Relaxed surfaces of ZrSbCo (F-43m)

Miller indices refer to the conventional cell with roughly a = 6.1 Å. A slab's termination, or an adsorbate's site, needn't be the most stable one. Unless it was free, the lattice is the bulk crystal's, which may come from another functional.

A (110) slab (7 Co, 7 Sb and 7 Zr atoms), relaxed in r2SCAN:
21
Lattice="4.2888 0 0 0 6.0653 0 0 0 27.8664" pbc="T T F"
Sb 0 3.086 7.353
Zr 0 0.031 7.608
Co 2.144 1.507 7.69
Zr 2.144 2.987 9.593
Co 0 4.596 9.623
Sb 2.144 6.023 9.683
Zr 0 0.001 11.8
Co 2.144 1.501 11.798
Sb 0 3.03 11.775
Zr 2.144 3.02 13.933
Co 0 4.541 13.933
Sb 2.144 6.051 13.933
Zr 0 0.001 16.066
Co 2.144 1.501 16.068
Sb 0 3.03 16.091
Co 0 4.596 18.244
Sb 2.144 6.023 18.184
Zr 2.144 2.987 18.273
Co 2.144 1.507 20.176
Zr 0 0.031 20.259
Sb 0 3.086 20.513

A (111) slab (4 Co, 4 Sb and 4 Zr atoms), relaxed in r2SCAN with the first 6 atoms held:
12
Lattice="4.2888 0 0 -2.1444 3.7142 0 0 0 27.2563" pbc="T T F"
Sb 2.144 1.238 11.002
Co 0 0 11.877
Zr 0 2.476 12.753
Sb 0 0 14.504
Co 0 2.476 15.379
Zr 2.144 1.238 16.254
Sb 0 2.476 7.61
Co 2.144 1.238 8.38
Zr 0 0 9.238
Sb 0 2.476 18.025
Co 2.144 1.238 18.875
Zr 0 0 19.709

A (100) slab (10 Co, 10 Sb and 10 Zr atoms), relaxed in r2SCAN:
30
Lattice="6.0653 0 0 0 6.0653 0 0 0 30.1632" pbc="T T F"
Co 1.516 4.549 7.843
Sb 3.102 0.07 8.932
Sb 5.996 2.963 8.932
Zr 2.983 3.082 9.075
Zr 0.049 6.015 9.075
Co 1.516 1.516 10.561
Co 4.549 4.549 10.561
Zr 0.006 3.039 12.027
Zr 3.027 6.059 12.027
Sb 6.06 0.006 12.066
Sb 3.038 3.027 12.066
Co 4.549 1.516 13.561
Co 1.516 4.549 13.564
Zr 0.002 0 15.082
Sb 3.034 0 15.082
Zr 3.031 3.033 15.082
Sb 6.064 3.033 15.082
Co 1.516 1.516 16.6
Co 4.549 4.549 16.603
Zr 3.027 0.006 18.136
Zr 0.006 3.027 18.136
Sb 3.038 3.038 18.097
Sb 6.06 6.06 18.097
Co 4.549 1.516 19.602
Co 1.516 4.549 19.603
Zr 0.049 0.05 21.089
Zr 2.983 2.983 21.089
Sb 5.996 3.102 21.231
Sb 3.102 5.996 21.231
Co 1.516 1.516 22.321

A (331) slab (10 Co, 10 Sb and 10 Zr atoms), relaxed in r2SCAN with the first 12 atoms held:
30
Lattice="4.2888 0 0 2.1444 9.3472 0 0 0 28.219" pbc="T T F"
Sb 4.289 3.936 11.674
Co 2.144 2.46 12.022
Zr 4.289 0.984 12.37
Sb 2.144 7.379 13.066
Co 4.289 5.904 13.414
Zr 2.144 4.428 13.762
Sb 2.144 1.476 14.457
Co 0 0 14.805
Zr 4.289 7.871 15.153
Sb 4.289 4.92 15.849
Co 2.144 3.444 16.197
Zr 4.289 1.968 16.545
Sb 4.289 2.812 7.594
Co 2.145 1.477 8.024
Zr 2.145 9.265 8.296
Sb 2.144 6.357 8.786
Co 4.289 4.879 9.217
Zr 2.145 3.443 9.573
Sb 2.145 0.47 10.324
Co 2.145 8.384 10.606
Zr 4.289 6.854 10.932
Sb 2.144 8.352 17.269
Co 4.289 6.932 17.617
Zr 2.144 5.38 17.977
Sb 2.145 2.38 18.594
Co 4.289 0.993 18.961
Zr 4.289 8.808 19.368
Co 2.144 4.305 20.19
Sb 4.289 5.907 20.154
Zr 4.289 2.919 20.575

A (210) slab (20 Co, 20 Sb and 20 Zr atoms), relaxed in r2SCAN:
60
Lattice="6.0653 0 0 0 13.5624 0 0 0 28.5624" pbc="T T F"
Co 4.559 1.852 7.738
Sb 2.889 13.47 8.003
Sb 5.941 6.734 8.085
Zr 5.956 0.083 8.336
Zr 2.944 6.871 8.36
Co 1.569 4.876 8.993
Co 4.534 11.573 9.02
Zr 3.097 2.646 9.542
Sb 0.074 2.818 9.472
Zr 0.024 9.423 9.538
Sb 3.034 9.542 9.482
Co 1.485 0.683 10.232
Co 4.509 7.472 10.24
Zr 0.042 5.448 10.876
Sb 3.085 5.397 10.923
Sb 0.054 12.172 10.913
Zr 3.093 12.229 10.853
Co 4.56 3.386 11.569
Co 1.5 10.148 11.553
Zr 0.004 1.362 12.219
Zr 3.032 8.143 12.246
Sb 3.04 1.358 12.253
Sb 0.005 8.139 12.256
Co 1.539 6.112 12.926
Co 4.568 12.886 12.929
Sb 0.018 4.068 13.595
Zr 3.047 4.068 13.609
Zr 0.009 10.849 13.611
Sb 3.043 10.85 13.597
Co 1.529 2.034 14.281
Co 4.561 8.816 14.282
Sb 0.01 0 14.965
Zr 3.042 0 14.951
Zr 0.015 6.782 14.953
Sb 3.051 6.782 14.967
Co 4.572 4.738 15.636
Co 1.535 11.526 15.633
Sb 3.037 2.711 16.306
Zr 6.064 2.707 16.316
Sb 0.007 9.492 16.309
Zr 3.037 9.487 16.343
Co 4.532 0.702 17.009
Co 1.527 7.464 16.993
Sb 0.052 5.453 17.639
Sb 3.087 12.241 17.65
Zr 3.075 5.401 17.686
Zr 0.06 12.183 17.709
Co 1.476 3.378 18.323
Co 4.518 10.167 18.331
Zr 3.057 1.427 19.024
Zr 0.064 8.204 19.02
Sb 0.001 1.308 19.08
Sb 3.106 8.032 19.09
Co 1.502 12.84 19.542
Co 4.602 5.974 19.569
Zr 5.977 3.978 20.202
Zr 2.923 10.767 20.226
Sb 2.909 4.116 20.477
Sb 5.922 10.943 20.56
Co 1.527 8.998 20.825
